Relaxed crystal structures

ZrGe2O6 (P42/mnm), no spin, relaxed in r2SCAN:
{"group": "P4_2/mnm", "cell": {"a": 4.588, "c": 8.998}, "sites": [["Zr", "2a", 0, 0, 0], ["Ge", "4e", 0, 0, 0.3333], ["O", "4f", 0.3198, 0.3198, 0], ["O", "8j", 0.2968, 0.2968, 0.3214]]}
